Relaxed structures from a DFT study of atomic N adsorbed on bare wurtzite ZnO(10-10)

They can include metastable forms and reference structures, such as a clean host or a free molecule. Learned potentials proposed many of the starting structures, and made any amorphous part.

A slab (NO64Zn64, net moment 1 μB), relaxed in r2SCAN+rVV10 with the first 64 atoms held:
129
Lattice="12.9027 0 0 0 10.3924 0 0 0 26" pbc="T T F"
O 1.611 1.972 5
O 4.837 1.972 5
O 8.062 1.972 5
O 11.288 1.972 5
O 1.611 7.168 5
O 4.837 7.168 5
O 8.062 7.168 5
O 11.288 7.168 5
Zn 1.607 0.163 5.344
Zn 4.833 0.163 5.344
Zn 8.059 0.163 5.344
Zn 11.284 0.163 5.344
Zn 1.607 5.359 5.344
Zn 4.833 5.359 5.344
Zn 8.059 5.359 5.344
Zn 11.284 5.359 5.344
Zn 3.224 2.578 5.815
Zn 6.45 2.578 5.815
Zn 9.675 2.578 5.815
Zn 12.901 2.578 5.815
Zn 3.224 7.774 5.815
Zn 6.45 7.774 5.815
Zn 9.675 7.774 5.815
Zn 12.901 7.774 5.815
O 3.22 4.541 5.964
O 6.446 4.541 5.964
O 9.671 4.541 5.964
O 12.897 4.541 5.964
O 3.22 9.737 5.964
O 6.446 9.737 5.964
O 9.671 9.737 5.964
O 12.897 9.737 5.964
O 0.003 1.941 7.765
O 3.228 1.941 7.765
O 6.454 1.941 7.765
O 9.68 1.941 7.765
O 0.003 7.137 7.765
O 3.228 7.137 7.765
O 6.454 7.137 7.765
O 9.68 7.137 7.765
Zn -0.001 5.179 7.878
Zn 3.225 5.179 7.878
Zn 6.45 5.179 7.878
Zn 9.676 5.179 7.878
Zn -0.001 10.376 7.878
Zn 3.225 10.376 7.878
Zn 6.45 10.376 7.878
Zn 9.676 10.376 7.878
Zn 1.616 2.556 8.675
Zn 4.841 2.556 8.675
Zn 8.067 2.556 8.675
Zn 11.293 2.556 8.675
Zn 1.616 7.752 8.675
Zn 4.841 7.752 8.675
Zn 8.067 7.752 8.675
Zn 11.293 7.752 8.675
O 1.612 4.53 8.758
O 4.838 4.53 8.758
O 8.064 4.53 8.758
O 11.289 4.53 8.758
O 1.612 9.726 8.758
O 4.838 9.726 8.758
O 8.064 9.726 8.758
O 11.289 9.726 8.758
O 1.618 1.931 10.577
O 4.84 1.933 10.57
O 8.062 1.931 10.577
O 11.291 1.941 10.568
Zn 1.642 5.181 10.609
Zn 4.839 5.154 10.64
Zn 8.036 5.181 10.609
Zn 11.29 5.186 10.609
O 4.84 7.131 10.575
O 1.601 7.154 10.577
O 8.079 7.154 10.577
O 11.291 7.158 10.584
Zn 1.634 10.35 10.626
Zn 4.839 10.348 10.639
Zn 8.045 10.35 10.626
Zn 11.29 10.368 10.606
Zn 0.004 2.576 11.431
Zn 3.233 2.596 11.446
Zn 6.447 2.596 11.446
Zn 9.676 2.576 11.431
O 0.006 4.535 11.506
O 9.672 4.535 11.506
Zn 3.227 7.771 11.458
Zn 6.452 7.771 11.457
Zn 9.689 7.816 11.467
Zn 12.894 7.816 11.467
O 3.221 4.556 11.581
O 6.457 4.556 11.581
O 3.225 9.734 11.579
O 6.454 9.734 11.579
O 9.691 9.787 11.587
O 12.89 9.787 11.587
Zn 0.195 5.179 13.347
Zn 9.484 5.179 13.347
Zn 0.055 0.069 13.432
Zn 9.624 0.069 13.432
O 3.236 1.945 13.367
O 6.444 1.945 13.367
O 9.759 2.032 13.415
O 12.824 2.032 13.415
O 0.073 7.161 13.356
O 3.21 7.155 13.393
O 6.469 7.155 13.393
O 9.606 7.161 13.356
Zn 3.234 5.187 13.527
Zn 6.445 5.187 13.527
Zn 3.251 10.378 13.505
Zn 6.428 10.378 13.505
Zn 1.627 2.717 14.013
Zn 8.053 2.717 14.013
Zn 4.84 2.78 13.999
Zn 11.291 3.061 13.966
Zn 4.84 7.941 14.005
Zn 1.632 8.034 14.016
Zn 8.047 8.034 14.015
O 11.291 4.939 14.22
Zn 11.291 7.01 14.242
O 1.632 4.532 14.372
O 8.047 4.532 14.372
O 4.84 4.586 14.363
O 4.84 9.756 14.358
O 1.589 9.852 14.351
O 8.09 9.852 14.35
N 11.291 9.787 14.461
O 11.291 8.831 15.262

A slab (NO64Zn64, net moment 3 μB), relaxed in r2SCAN+rVV10 with the first 64 atoms held:
129
Lattice="12.9027 0 0 0 10.3924 0 0 0 26" pbc="T T F"
O 1.611 1.972 5
O 4.837 1.972 5
O 8.062 1.972 5
O 11.288 1.972 5
O 1.611 7.168 5
O 4.837 7.168 5
O 8.062 7.168 5
O 11.288 7.168 5
Zn 1.607 0.163 5.344
Zn 4.833 0.163 5.344
Zn 8.059 0.163 5.344
Zn 11.284 0.163 5.344
Zn 1.607 5.359 5.344
Zn 4.833 5.359 5.344
Zn 8.059 5.359 5.344
Zn 11.284 5.359 5.344
Zn 3.224 2.578 5.815
Zn 6.45 2.578 5.815
Zn 9.675 2.578 5.815
Zn 12.901 2.578 5.815
Zn 3.224 7.774 5.815
Zn 6.45 7.774 5.815
Zn 9.675 7.774 5.815
Zn 12.901 7.774 5.815
O 3.22 4.541 5.964
O 6.446 4.541 5.964
O 9.671 4.541 5.964
O 12.897 4.541 5.964
O 3.22 9.737 5.964
O 6.446 9.737 5.964
O 9.671 9.737 5.964
O 12.897 9.737 5.964
O 0.003 1.941 7.765
O 3.228 1.941 7.765
O 6.454 1.941 7.765
O 9.68 1.941 7.765
O 0.003 7.137 7.765
O 3.228 7.137 7.765
O 6.454 7.137 7.765
O 9.68 7.137 7.765
Zn -0.001 5.179 7.878
Zn 3.225 5.179 7.878
Zn 6.45 5.179 7.878
Zn 9.676 5.179 7.878
Zn -0.001 10.376 7.878
Zn 3.225 10.376 7.878
Zn 6.45 10.376 7.878
Zn 9.676 10.376 7.878
Zn 1.616 2.556 8.675
Zn 4.841 2.556 8.675
Zn 8.067 2.556 8.675
Zn 11.293 2.556 8.675
Zn 1.616 7.752 8.675
Zn 4.841 7.752 8.675
Zn 8.067 7.752 8.675
Zn 11.293 7.752 8.675
O 1.612 4.53 8.758
O 4.838 4.53 8.758
O 8.064 4.53 8.758
O 11.289 4.53 8.758
O 1.612 9.726 8.758
O 4.838 9.726 8.758
O 8.064 9.726 8.758
O 11.289 9.726 8.758
O 4.85 1.942 10.569
O 8.066 1.935 10.568
O 11.281 1.942 10.569
O 1.614 1.951 10.581
Zn 1.613 5.189 10.602
Zn 4.858 5.163 10.62
Zn 8.065 5.15 10.641
Zn 11.272 5.163 10.62
O 4.832 7.133 10.579
O 8.066 7.125 10.571
O 11.299 7.133 10.579
O 1.614 7.152 10.579
Zn 8.065 10.35 10.635
Zn 1.613 10.363 10.624
Zn 4.857 10.356 10.627
Zn 11.272 10.356 10.627
Zn 3.243 2.588 11.419
Zn 12.888 2.588 11.419
Zn -0.001 7.815 11.439
Zn 3.23 7.815 11.439
Zn 6.457 7.781 11.448
Zn 9.674 7.781 11.448
Zn 6.463 2.586 11.451
Zn 9.668 2.586 11.451
O 6.445 4.548 11.584
O 9.685 4.548 11.584
O 0.019 4.555 11.564
O 3.208 4.555 11.565
O 6.454 9.739 11.569
O 9.676 9.739 11.569
O 3.231 9.768 11.557
O 12.899 9.768 11.557
O 3.268 2.007 13.374
O 6.458 1.95 13.374
O 9.673 1.95 13.374
O 12.863 2.007 13.374
Zn 3.354 5.253 13.38
Zn 12.776 5.253 13.38
O 6.445 7.149 13.377
O 9.686 7.149 13.377
O 0.03 7.179 13.391
O 3.198 7.179 13.391
Zn 3.267 0.014 13.472
Zn 12.863 0.014 13.472
Zn 6.47 5.192 13.52
Zn 9.661 5.192 13.52
Zn 6.462 10.375 13.504
Zn 9.668 10.375 13.505
Zn 1.614 2.595 13.968
Zn 4.894 2.795 14.022
Zn 8.065 2.761 14.009
Zn 11.237 2.795 14.022
Zn 4.846 7.982 14.004
Zn 8.065 7.965 13.997
Zn 11.284 7.982 14.004
Zn 1.614 8.083 13.99
O 4.84 9.793 14.342
O 8.065 9.774 14.346
O 11.29 9.793 14.342
O 1.614 9.901 14.302
O 4.824 4.609 14.363
O 8.065 4.572 14.362
O 11.306 4.609 14.363
N 1.614 4.577 14.475
O 1.614 4.981 15.642
